Relaxed structures from a DFT study of an interstitial O2 molecule in amorphous In-Zn oxide (In:Zn = 2:1)

They can include metastable forms and reference structures, such as a clean host or a free molecule. Learned potentials proposed many of the starting structures, and made any amorphous part.

A periodic cell (In48O98Zn24, net moment 2 μB), relaxed in r2SCAN:
170
Lattice="13.0295 0 0 0 13.0295 0 0 0 13.0295" pbc="T T T"
In 9.002 6.309 0.125
O 0.386 11.783 0.108
O 0.184 2.266 0.271
O 9.382 2.726 0.276
O 10.975 5.367 0.322
O 6.802 6.242 0.461
O 0.411 6.723 0.638
In 7.667 1.628 0.753
In 2.188 2.238 0.775
Zn 1.776 5.296 0.77
O 10.158 7.999 0.815
O 3.24 6.645 0.929
O 4.296 1.923 1.031
O 8.113 9.789 0.999
In 12.291 10.311 1.017
O 5.367 10.295 1.131
Zn 2.082 11.854 1.053
In 12.393 0.527 1.222
In 6.5 8.349 1.215
Zn 4.809 0.021 1.338
In 1.768 8.27 1.44
In 10.649 3.725 1.63
In 6.942 4.502 1.606
O 6.84 12.746 1.596
In 11.694 6.827 1.807
O 1.568 0.531 1.915
O 2.417 3.993 2.002
O 8.894 5.094 2.112
O 11.474 11.842 2.09
O 12.785 8.796 2.302
O 2.292 10.265 2.27
O 11.28 1.913 2.419
O 6.772 2.504 2.47
Zn 9.283 9.024 2.477
Zn 4.742 2.83 2.679
O 5.337 4.782 2.902
In 3.921 6.391 2.857
O 7.822 7.774 2.913
O 11.712 5.02 2.966
O 5.088 8.135 2.998
In 4.398 10.315 2.973
O 4.245 12.447 3.065
O 8.944 0.421 3.446
O 0.376 2.86 3.415
O 2.095 7.342 3.372
In 7.548 11.839 3.447
O 10.526 7.701 3.454
Zn 2.665 0.416 3.596
Zn 10.445 11.954 3.654
In 9.054 6.202 3.921
O 9.202 10.478 3.921
O 0.556 1.785 3.967
O 3.414 2.237 3.979
Zn 2.414 3.901 3.962
Zn 1.708 10.697 4.133
O 6.211 10.425 4.21
In 10.498 1.713 4.33
In 7.392 1.813 4.373
In 12.173 8.612 4.386
In 6.591 8.331 4.54
O 8.943 3.136 4.565
O 3.593 5.466 4.755
O 3.589 10.419 4.938
O 1.533 12.476 4.863
In 12.161 4.759 4.982
In 5.596 4.931 5.113
O 7.181 6.257 5.065
O 11.288 12.949 5.085
O 6.846 12.976 5.174
In 1.769 6.543 5.278
O 12.726 6.79 5.304
O 0.736 9.543 5.316
O 5.897 2.917 5.408
O 1.27 4.426 5.487
Zn 5.175 11.752 5.521
O 10.208 5.652 5.617
Zn 0.026 0.345 5.718
Zn 4.248 1.89 5.672
O 11.461 2.98 5.729
Zn 9.288 9.806 5.873
O 11.09 9.133 6.135
O 4.092 0.121 6.319
O 7.779 8.58 6.255
In 9.557 3.753 6.508
In 3.168 9.201 6.49
Zn 2.392 12.377 6.666
O 1.099 1.59 6.793
O 4.996 8.287 6.877
In 11.243 7.044 7.049
Zn 10.652 12.566 7.034
O 9.36 1.041 7.072
O 2.33 7.377 7.103
O 7.72 4.348 7.172
O 5.425 5.468 7.211
O 9.159 11.238 7.219
In 7.589 12.817 7.222
In 1.939 3.504 7.345
In 7.507 6.421 7.305
In 12.908 10.1 7.261
Zn 6.482 9.486 7.384
O 5.884 11.336 7.418
O 12.564 12.2 7.396
O 3.898 2.742 7.478
O 2.022 10.574 7.481
In 5.981 3.407 7.776
O 12.647 5.451 7.774
O 6.38 1.355 7.965
O 9.413 6.871 8.029
Zn 4.355 0.825 8.191
In 4.123 6.705 8.213
O 12.621 8.224 8.176
O 10.139 3.746 8.467
Zn 0.976 6.659 8.555
In 0.591 0.771 8.659
Zn 9.955 1.8 8.731
O 2.634 5.219 8.713
O 2.547 12.968 8.755
In 12.101 3.852 8.955
O 7.106 9.6 9.215
O 11.854 1.674 9.319
O 1.118 3.052 9.291
In 9.053 10.736 9.355
Zn 2.086 10.916 9.374
O 7.68 12.426 9.409
O 6.926 6.531 9.572
In 5.719 11.396 9.604
O 0.261 10.429 9.767
O 10.66 12.093 9.849
O 6.121 3.269 9.89
O 4.157 7.812 9.971
O 10.062 9.054 10.019
O 4.986 0.359 10.084
In 6.905 1.333 10.126
In 9.247 6.936 10.056
In 12.216 8.617 10.258
O 8.988 1.925 10.414
O 3.636 10.961 10.413
In 2.619 4.088 10.514
O 0.887 7.217 10.464
In 6.301 8.322 10.659
O 0.853 0.307 10.797
O 11.207 6.842 10.842
In 3.068 0.145 10.977
In 6.669 4.869 11.029
Zn 2.519 8.018 10.991
O 11.663 3.841 11.06
In 12.378 11.761 11.152
In 9.504 0.089 11.312
In 12.59 1.957 11.368
O 8.73 5.152 11.351
Zn 9.707 3.463 11.461
O 4.492 4.848 11.546
O 6.036 10.521 11.485
O 3.08 2.262 11.643
O 8.215 7.852 11.724
O 8.873 11.175 11.765
In 12.567 5.691 11.861
O 1.354 4.656 12.024
O 7.433 0.44 12.096
O 11.696 9.854 12.12
O 11.347 0.409 12.272
In 9.62 9.328 12.252
Zn 4.779 2.938 12.387
In 4.136 10.19 12.397
O 5.257 8.176 12.479
Zn 4.536 6.435 12.567
O 2.357 9.091 12.585
O 6.604 3.386 12.812
O 3.599 12.292 12.906
In 7.154 11.399 13

A periodic cell (In48O98Zn24, net moment 2 μB), relaxed in HSE06:
170
Lattice="13.0295 0 0 0 13.0295 0 0 0 13.0295" pbc="T T T"
In 9.065 6.313 0.086
O 0.375 11.783 0.132
O 0.206 2.237 0.259
O 9.369 2.743 0.288
O 10.978 5.346 0.329
O 6.972 6.261 0.473
O 0.404 6.727 0.617
In 7.651 1.651 0.735
Zn 1.787 5.301 0.73
In 2.195 2.217 0.79
O 3.238 6.676 0.837
O 10.187 8 0.801
O 4.3 1.899 1.024
O 8.107 9.752 0.972
In 12.287 10.31 1.024
O 5.362 10.274 1.129
Zn 2.079 11.834 1.063
In 12.392 0.522 1.224
In 6.517 8.307 1.183
Zn 4.808 13.018 1.338
In 1.763 8.264 1.45
In 6.985 4.525 1.6
O 6.856 12.738 1.595
In 10.639 3.719 1.653
In 11.709 6.814 1.793
O 1.574 0.528 1.925
O 2.444 3.995 1.965
O 11.47 11.839 2.082
O 8.928 5.042 2.177
O 12.792 8.796 2.291
O 2.317 10.245 2.293
O 11.275 1.906 2.423
Zn 9.301 9.021 2.447
O 6.798 2.508 2.465
Zn 4.773 2.832 2.653
In 3.95 6.374 2.753
O 5.366 4.79 2.867
O 7.869 7.755 2.894
O 11.755 5.014 2.954
O 5.131 8.103 2.973
In 4.41 10.281 2.972
O 4.258 12.403 3.071
O 0.407 2.866 3.335
O 2.128 7.295 3.328
O 10.545 7.677 3.427
O 8.944 0.418 3.475
In 7.541 11.857 3.456
Zn 2.694 0.405 3.586
Zn 10.427 11.966 3.637
Zn 2.482 3.916 3.94
In 9.067 6.202 3.916
O 9.182 10.478 3.906
O 0.521 1.873 3.984
O 3.447 2.233 3.97
O 6.22 10.423 4.194
Zn 1.759 10.664 4.169
In 10.513 1.718 4.341
In 7.4 1.817 4.367
In 12.159 8.578 4.376
In 6.664 8.351 4.457
O 8.953 3.099 4.611
O 3.628 5.486 4.689
O 1.569 12.462 4.854
In 12.181 4.789 4.972
O 3.631 10.296 4.973
In 5.601 4.952 5.104
O 7.172 6.28 5.053
O 11.288 12.952 5.077
O 6.844 12.989 5.175
In 1.818 6.536 5.251
O 12.776 6.787 5.299
O 0.647 9.592 5.285
O 5.918 2.947 5.389
O 1.309 4.418 5.481
Zn 5.177 11.737 5.528
O 10.221 5.674 5.603
Zn 0.037 0.249 5.716
Zn 4.299 1.881 5.661
O 11.47 3.022 5.701
Zn 9.257 9.798 5.872
O 11.038 9.073 6.104
O 4.107 0.118 6.322
O 7.696 8.591 6.251
In 9.565 3.796 6.5
In 3.205 9.207 6.617
Zn 2.387 12.435 6.684
O 1.124 1.513 6.797
In 11.209 7.058 7.045
Zn 10.635 12.547 7.011
O 9.356 1.008 7.092
O 2.335 7.362 7.086
O 7.717 4.384 7.152
O 5.402 5.501 7.217
In 12.9 10.093 7.217
O 9.14 11.222 7.224
In 7.582 12.827 7.229
In 1.958 3.455 7.312
In 7.454 6.437 7.311
O 4.912 8.359 7.337
Zn 6.489 9.508 7.441
O 5.899 11.359 7.438
O 12.539 12.163 7.408
O 3.922 2.745 7.461
O 1.991 10.598 7.47
In 6.002 3.427 7.776
O 12.571 5.481 7.796
O 6.391 1.376 7.968
O 9.366 6.879 8.02
Zn 4.376 0.834 8.193
O 12.581 8.263 8.157
O 10.15 3.722 8.438
In 4.092 6.657 8.353
Zn 0.943 6.663 8.512
In 0.585 0.771 8.673
Zn 9.956 1.79 8.735
O 2.598 5.178 8.697
O 2.549 12.98 8.789
In 12.098 3.842 8.946
O 1.108 3.039 9.234
O 11.861 1.673 9.328
O 7.131 9.637 9.264
In 9.063 10.767 9.36
Zn 2.083 10.956 9.367
O 7.682 12.442 9.414
O 6.859 6.557 9.607
In 5.732 11.416 9.627
O 6.196 3.293 9.874
O 0.299 10.404 9.853
O 10.665 12.089 9.891
In 9.247 6.927 10.039
O 10.056 9.077 9.996
O 4.992 0.369 10.089
In 6.917 1.345 10.127
In 12.159 8.638 10.233
O 3.978 7.544 10.25
O 9.002 1.908 10.425
O 0.768 7.213 10.425
O 3.663 10.923 10.389
In 2.589 4.056 10.497
In 6.396 8.355 10.713
O 0.844 0.305 10.798
O 11.151 6.88 10.905
In 3.077 0.152 10.986
O 11.671 3.84 11.043
Zn 2.286 8.113 11.036
In 6.65 4.884 11.064
In 12.388 11.758 11.175
In 9.508 0.089 11.336
O 8.723 5.157 11.318
In 12.57 1.946 11.377
Zn 9.696 3.466 11.463
O 4.466 4.81 11.512
O 6.046 10.55 11.503
O 3.054 2.253 11.649
O 8.268 7.863 11.691
In 12.543 5.704 11.842
O 8.883 11.187 11.8
O 1.338 4.697 11.974
O 7.439 0.453 12.102
O 11.685 9.87 12.136
Zn 4.248 6.595 12.19
In 9.635 9.336 12.246
O 11.346 0.414 12.285
Zn 4.746 2.979 12.415
In 4.156 10.181 12.39
O 5.314 8.167 12.468
O 2.343 9.153 12.628
O 6.588 3.415 12.83
O 3.587 12.274 12.893
In 7.17 11.39 13.021

A periodic cell (In48O98Zn24, charge -1, net moment 1 μB), relaxed in r2SCAN:
170
Lattice="13.0295 0 0 0 13.0295 0 0 0 13.0295" pbc="T T T"
O 0.192 2.389 0.145
In 8.943 6.324 0.108
O 10.931 5.359 0.252
O 0.215 11.858 0.345
O 9.364 2.751 0.373
O 6.777 6.304 0.547
O 0.418 6.628 0.496
In 2.191 2.292 0.663
Zn 1.796 5.27 0.676
O 10.13 7.978 0.786
O 3.277 6.601 0.882
O 4.275 1.967 0.964
O 8.081 9.738 0.964
O 9.544 12.359 1
In 12.421 0.696 1.131
In 8.027 1.321 1.134
Zn 2.042 11.924 1.096
O 5.273 10.243 1.159
In 12.229 10.28 1.202
Zn 4.803 0.076 1.269
In 1.788 8.214 1.327
In 6.419 8.371 1.271
In 6.966 4.425 1.519
In 10.686 3.764 1.619
O 10.707 12.071 1.571
O 6.744 12.626 1.634
In 11.699 6.789 1.72
O 1.491 0.669 1.876
O 2.36 3.981 1.963
O 8.889 5.121 2.117
O 12.849 8.536 2.127
O 2.212 10.268 2.219
O 11.44 1.977 2.45
O 6.706 2.476 2.4
Zn 9.238 9.02 2.464
Zn 4.677 2.875 2.619
In 3.918 6.363 2.829
O 5.359 4.777 2.867
O 11.842 4.995 2.871
O 4.097 12.506 2.93
O 7.745 7.873 3.004
O 4.997 8.158 3.049
In 4.285 10.396 2.998
O 8.747 0.655 3.189
O 2.095 7.312 3.295
O 12.31 10.749 3.292
O 10.511 7.722 3.4
Zn 2.579 0.496 3.528
In 7.582 11.847 3.459
O 3.365 2.262 3.95
Zn 2.265 3.846 3.875
In 8.981 6.29 3.9
O 9.19 10.536 3.927
Zn 1.261 10.823 3.903
Zn 10.769 11.604 3.956
In 10.398 1.696 4.213
In 12.216 8.697 4.237
O 6.157 10.48 4.205
In 7.269 1.871 4.357
O 8.875 3.127 4.552
In 6.442 8.366 4.632
O 3.545 5.422 4.719
O 1.379 12.588 4.742
In 12.109 4.756 4.905
O 3.526 10.676 4.973
O 11.213 0.006 5.087
In 5.557 4.959 5.082
O 7.151 6.274 5.083
In 1.71 6.511 5.175
O 12.677 6.817 5.208
O 6.927 12.991 5.183
O 0.897 9.444 5.298
O 5.814 2.94 5.417
O 1.186 4.395 5.376
O 11.429 2.946 5.598
O 10.179 5.645 5.553
Zn 5.235 11.777 5.559
Zn 12.997 0.533 5.667
Zn 4.128 1.935 5.672
Zn 9.272 9.786 5.931
O 11.133 9.212 6.031
In 2.98 9.189 6.229
O 4.069 0.147 6.289
O 7.754 8.605 6.283
Zn 2.475 12.157 6.315
In 9.549 3.727 6.458
O 4.939 8.357 6.586
O 1.038 1.699 6.757
In 11.273 7.075 6.947
O 2.308 7.36 6.996
O 9.362 1.061 7.12
Zn 10.669 12.613 7.134
O 7.72 4.319 7.172
O 5.434 5.49 7.185
In 12.917 10.114 7.172
O 9.184 11.254 7.245
In 1.901 3.565 7.306
In 7.547 6.398 7.29
O 12.576 12.217 7.333
In 7.606 12.844 7.261
Zn 6.391 9.487 7.381
O 2.016 10.594 7.44
O 5.905 11.374 7.435
O 3.854 2.762 7.476
In 5.956 3.391 7.739
O 12.684 5.454 7.682
O 6.335 1.338 7.968
O 9.467 6.895 7.975
In 4.101 6.763 8.068
O 12.616 8.262 8.115
Zn 4.335 0.808 8.176
O 10.159 3.772 8.402
Zn 0.982 6.686 8.486
In 0.646 0.737 8.59
O 2.631 5.246 8.611
Zn 9.958 1.848 8.767
O 2.594 13.015 8.815
In 12.116 3.874 8.889
O 11.896 1.679 9.207
O 7.086 9.621 9.191
O 1.121 3.077 9.286
Zn 2.111 10.953 9.32
In 9.058 10.739 9.377
O 7.692 12.463 9.443
O 6.993 6.542 9.509
In 5.724 11.415 9.622
O 6.114 3.258 9.841
O 4.22 7.879 9.807
O 0.295 10.458 9.827
O 10.674 12.113 9.858
In 9.312 6.931 10.016
O 10.125 9.063 10.013
O 5.027 0.366 10.143
In 6.914 1.348 10.195
In 12.278 8.635 10.225
O 8.994 1.945 10.44
In 2.672 4.122 10.428
O 0.969 7.274 10.359
O 3.652 10.95 10.386
In 6.325 8.319 10.628
O 11.293 6.83 10.738
O 0.848 0.276 10.804
In 6.685 4.878 10.931
Zn 2.61 8.059 10.876
In 3.076 0.165 10.962
O 11.628 3.837 10.989
In 12.647 1.997 11.238
In 12.369 11.766 11.206
In 9.504 0.083 11.338
O 8.75 5.164 11.323
O 4.484 4.912 11.418
Zn 9.686 3.46 11.532
O 6.031 10.551 11.506
O 3.115 2.29 11.58
O 8.839 11.111 11.641
O 8.243 7.843 11.655
In 12.57 5.639 11.806
O 1.383 4.637 11.923
O 7.552 0.465 12.245
O 11.379 0.51 12.199
In 9.642 9.317 12.236
O 11.706 9.905 12.228
Zn 4.826 2.954 12.319
O 5.259 8.178 12.418
In 4.126 10.207 12.392
O 2.372 9.07 12.507
Zn 4.62 6.407 12.563
O 6.588 3.546 12.672
O 3.519 12.306 12.89
In 7.197 11.385 12.993

A periodic cell (In48O98Zn24, charge -1, net moment 1 μB), relaxed in HSE06:
170
Lattice="13.0295 0 0 0 13.0295 0 0 0 13.0295" pbc="T T T"
O 0.222 2.374 0.109
In 8.944 6.34 0.09
O 10.9 5.356 0.259
O 9.331 2.768 0.398
O 0.217 11.878 0.368
O 0.389 6.62 0.494
O 6.868 6.345 0.607
In 2.201 2.281 0.661
Zn 1.763 5.26 0.68
O 10.119 7.975 0.779
O 3.258 6.586 0.889
O 4.28 1.97 0.95
O 8.068 9.729 0.959
O 9.578 12.344 1.035
In 12.43 0.724 1.122
Zn 2.055 11.932 1.111
In 8.03 1.312 1.154
O 5.247 10.2 1.171
In 12.257 10.295 1.218
Zn 4.804 0.072 1.253
In 1.78 8.199 1.325
In 6.422 8.367 1.278
In 6.981 4.446 1.528
In 10.641 3.785 1.647
O 10.73 12.095 1.579
O 6.745 12.607 1.637
In 11.682 6.798 1.71
O 1.482 0.688 1.875
O 2.336 3.961 1.951
O 12.851 8.534 2.113
O 8.892 5.101 2.175
O 2.204 10.25 2.216
O 11.419 1.991 2.429
O 6.719 2.484 2.4
Zn 9.227 9.028 2.466
Zn 4.692 2.878 2.605
In 3.929 6.368 2.822
O 5.363 4.784 2.858
O 11.845 5.007 2.854
O 4.037 12.474 2.874
O 7.745 7.897 3.043
In 4.277 10.386 3.001
O 5.006 8.144 3.07
O 8.74 0.656 3.186
O 2.099 7.29 3.285
O 12.296 10.716 3.305
O 10.515 7.721 3.385
Zn 2.571 0.508 3.522
In 7.578 11.852 3.471
O 3.386 2.257 3.948
Zn 2.284 3.84 3.871
In 8.972 6.317 3.904
O 9.178 10.551 3.936
Zn 1.254 10.803 3.895
Zn 10.775 11.589 3.988
In 10.41 1.695 4.204
In 12.218 8.674 4.226
O 6.149 10.486 4.203
In 7.276 1.867 4.353
O 8.884 3.082 4.585
In 6.439 8.375 4.645
O 3.556 5.418 4.699
O 1.377 12.574 4.729
In 12.113 4.771 4.877
O 3.533 10.651 4.979
O 11.212 0.017 5.087
In 5.558 4.963 5.08
O 7.145 6.274 5.092
In 1.719 6.498 5.16
O 12.688 6.809 5.208
O 6.937 12.996 5.189
O 0.898 9.427 5.289
O 5.834 2.953 5.406
O 1.195 4.395 5.379
O 10.182 5.663 5.539
O 11.429 2.977 5.56
Zn 5.251 11.762 5.581
Zn 13.005 0.507 5.678
Zn 4.167 1.923 5.666
Zn 9.263 9.773 5.946
O 11.13 9.199 6.004
In 2.983 9.183 6.245
O 4.072 0.136 6.286
O 7.734 8.6 6.296
Zn 2.491 12.129 6.278
In 9.564 3.759 6.441
O 4.927 8.361 6.609
O 1.03 1.688 6.772
In 11.273 7.073 6.948
O 2.319 7.345 6.969
In 12.919 10.105 7.119
O 9.361 1.017 7.155
O 7.733 4.321 7.174
O 5.437 5.481 7.184
Zn 10.664 12.587 7.153
In 1.92 3.543 7.298
In 7.549 6.386 7.296
O 9.177 11.228 7.274
O 12.576 12.19 7.335
In 7.608 12.834 7.276
Zn 6.384 9.483 7.409
O 2.008 10.587 7.435
O 3.87 2.76 7.459
O 5.916 11.377 7.457
In 5.976 3.386 7.736
O 12.647 5.481 7.713
O 6.341 1.337 7.966
O 9.466 6.892 7.978
In 4.098 6.745 8.065
O 12.596 8.297 8.092
Zn 4.336 0.804 8.172
O 10.186 3.754 8.367
Zn 0.982 6.691 8.463
In 0.646 0.736 8.597
O 2.634 5.231 8.591
Zn 9.961 1.853 8.77
O 2.589 13.025 8.838
In 12.121 3.875 8.892
O 11.909 1.68 9.21
O 7.074 9.629 9.221
O 1.117 3.096 9.258
Zn 2.102 10.975 9.315
In 9.059 10.741 9.4
O 6.992 6.538 9.507
O 7.684 12.458 9.456
In 5.723 11.413 9.646
O 6.154 3.254 9.833
O 4.231 7.855 9.797
O 0.315 10.457 9.903
O 10.673 12.107 9.885
In 9.335 6.939 10.014
O 10.143 9.075 10.018
O 5.029 0.365 10.145
In 6.919 1.339 10.179
In 12.287 8.644 10.198
O 0.982 7.33 10.303
O 8.991 1.933 10.445
In 2.642 4.134 10.418
O 3.66 10.929 10.376
In 6.335 8.301 10.625
O 11.309 6.847 10.745
O 0.837 0.277 10.799
Zn 2.603 8.118 10.836
In 6.687 4.883 10.914
In 3.077 0.179 10.961
O 11.623 3.828 10.984
In 12.621 1.979 11.233
In 12.366 11.766 11.23
In 9.501 0.079 11.341
O 8.747 5.174 11.311
O 4.466 4.926 11.368
Zn 9.662 3.458 11.548
O 6.024 10.573 11.534
O 3.103 2.305 11.573
O 8.266 7.851 11.625
O 8.843 11.108 11.651
In 12.531 5.624 11.823
O 1.367 4.69 11.895
O 11.368 0.514 12.208
In 9.651 9.319 12.234
O 7.574 0.466 12.268
Zn 4.809 2.991 12.314
O 11.686 9.939 12.274
O 5.287 8.152 12.405
In 4.133 10.211 12.395
Zn 4.505 6.442 12.487
O 2.412 9.047 12.522
O 6.554 3.63 12.679
O 3.511 12.306 12.869
In 7.213 11.383 12.995

A periodic cell (In48O96Zn24), relaxed in r2SCAN:
168
Lattice="13.0295 0 0 0 13.0295 0 0 0 13.0295" pbc="T T T"
In 9.006 6.297 0.148
O 0.422 11.794 0.082
O 0.152 2.249 0.211
O 10.992 5.367 0.322
O 9.421 2.718 0.409
O 6.871 6.269 0.566
O 0.418 6.755 0.598
In 2.152 2.247 0.736
Zn 1.739 5.299 0.776
O 10.176 7.987 0.812
O 3.241 6.605 0.934
O 4.256 1.951 1.025
O 8.14 9.772 0.985
In 12.345 10.307 0.977
In 8.033 1.324 1.134
O 5.362 10.22 1.132
Zn 2.105 11.891 1.064
In 12.418 0.528 1.22
In 6.5 8.325 1.248
Zn 4.822 0.068 1.321
In 1.797 8.265 1.43
In 7.003 4.41 1.555
O 6.782 12.611 1.641
In 10.767 3.737 1.661
In 11.725 6.838 1.796
O 1.521 0.568 1.92
O 2.277 3.954 2.001
O 11.438 11.83 2.002
O 8.942 5.071 2.161
O 2.283 10.274 2.246
O 12.803 8.807 2.292
O 6.759 2.444 2.442
O 11.506 1.974 2.5
Zn 9.297 9.03 2.476
Zn 4.726 2.84 2.668
O 5.372 4.751 2.874
O 11.908 5.014 2.912
In 3.943 6.361 2.853
O 7.816 7.851 2.993
O 5.072 8.126 3.03
In 4.404 10.343 2.965
O 4.188 12.462 3.01
O 8.893 0.522 3.113
O 2.111 7.335 3.357
O 10.549 7.695 3.438
In 7.601 11.805 3.455
Zn 2.623 0.44 3.572
Zn 10.58 11.865 3.661
Zn 2.279 3.808 3.906
In 9.01 6.26 3.918
O 9.247 10.502 3.934
O 3.386 2.23 3.967
Zn 1.692 10.743 4.094
O 6.203 10.449 4.241
In 10.516 1.684 4.287
In 7.345 1.821 4.376
In 12.202 8.598 4.376
O 8.951 3.049 4.585
In 6.515 8.334 4.616
O 3.579 5.41 4.726
O 1.47 12.525 4.825
In 12.161 4.743 4.944
O 3.567 10.479 4.909
O 11.268 12.949 5.035
In 5.585 4.919 5.097
O 7.163 6.254 5.079
In 1.779 6.49 5.237
O 6.989 12.96 5.18
O 12.742 6.777 5.296
O 0.765 9.555 5.293
O 5.865 2.902 5.408
O 1.238 4.372 5.433
Zn 5.226 11.751 5.54
O 10.213 5.643 5.568
Zn 12.993 0.396 5.694
Zn 4.191 1.898 5.67
O 11.475 2.964 5.697
Zn 9.307 9.813 5.915
O 11.114 9.134 6.115
O 4.117 0.111 6.291
O 7.798 8.581 6.272
In 3.128 9.195 6.397
In 9.586 3.756 6.48
Zn 2.391 12.395 6.6
O 1.124 1.587 6.74
O 5.007 8.303 6.719
In 11.264 7.032 7.03
O 2.346 7.367 7.048
O 7.729 4.31 7.134
O 9.423 0.983 7.187
O 5.441 5.458 7.204
In 12.93 10.109 7.241
In 1.941 3.51 7.318
In 7.53 6.388 7.302
O 9.16 11.198 7.296
In 7.643 12.813 7.273
Zn 6.47 9.482 7.376
O 2.047 10.593 7.444
O 5.921 11.351 7.438
O 12.612 12.216 7.397
O 3.897 2.732 7.476
Zn 10.693 12.532 7.553
O 12.675 5.437 7.746
In 5.992 3.378 7.763
O 6.388 1.325 7.987
O 9.438 6.849 8.013
O 12.648 8.221 8.141
Zn 4.391 0.805 8.186
In 4.126 6.708 8.155
O 10.148 3.824 8.447
Zn 0.998 6.655 8.524
In 0.642 0.807 8.631
O 2.635 5.217 8.668
O 2.598 12.99 8.749
Zn 9.908 1.921 8.771
In 12.108 3.873 8.963
O 7.071 9.579 9.214
O 11.853 1.678 9.267
O 1.124 3.051 9.265
Zn 2.116 10.934 9.332
In 9.002 10.647 9.39
O 7.695 12.436 9.492
O 6.963 6.5 9.559
In 5.718 11.396 9.621
O 0.286 10.423 9.731
O 10.663 12.072 9.718
O 6.136 3.258 9.865
O 4.186 7.843 9.889
O 10.095 9.003 10.01
O 5.019 0.357 10.138
In 9.282 6.874 10.05
In 6.907 1.341 10.213
In 12.252 8.595 10.226
O 0.935 7.226 10.422
O 3.642 10.963 10.409
O 8.983 1.942 10.462
In 2.625 4.093 10.494
In 6.318 8.279 10.659
O 0.855 0.298 10.754
O 11.264 6.795 10.774
Zn 2.56 8.037 10.938
In 3.078 0.151 10.978
In 6.676 4.852 11.017
O 11.639 3.812 11.061
In 12.403 11.746 11.114
In 9.494 0.04 11.241
In 12.554 1.921 11.325
O 8.754 5.132 11.374
O 4.457 4.869 11.479
O 6.042 10.509 11.494
O 3.087 2.264 11.631
Zn 9.688 3.434 11.578
O 8.243 7.822 11.7
O 8.893 11.103 11.683
In 12.571 5.66 11.856
O 1.357 4.644 12.016
O 11.727 9.848 12.085
O 11.334 0.349 12.217
In 9.654 9.284 12.242
O 7.595 0.432 12.269
Zn 4.794 2.942 12.394
In 4.146 10.184 12.4
Zn 4.489 6.421 12.535
O 5.27 8.13 12.46
O 2.386 9.064 12.563
O 6.585 3.488 12.729
O 3.614 12.295 12.902
In 7.188 11.368 12.984
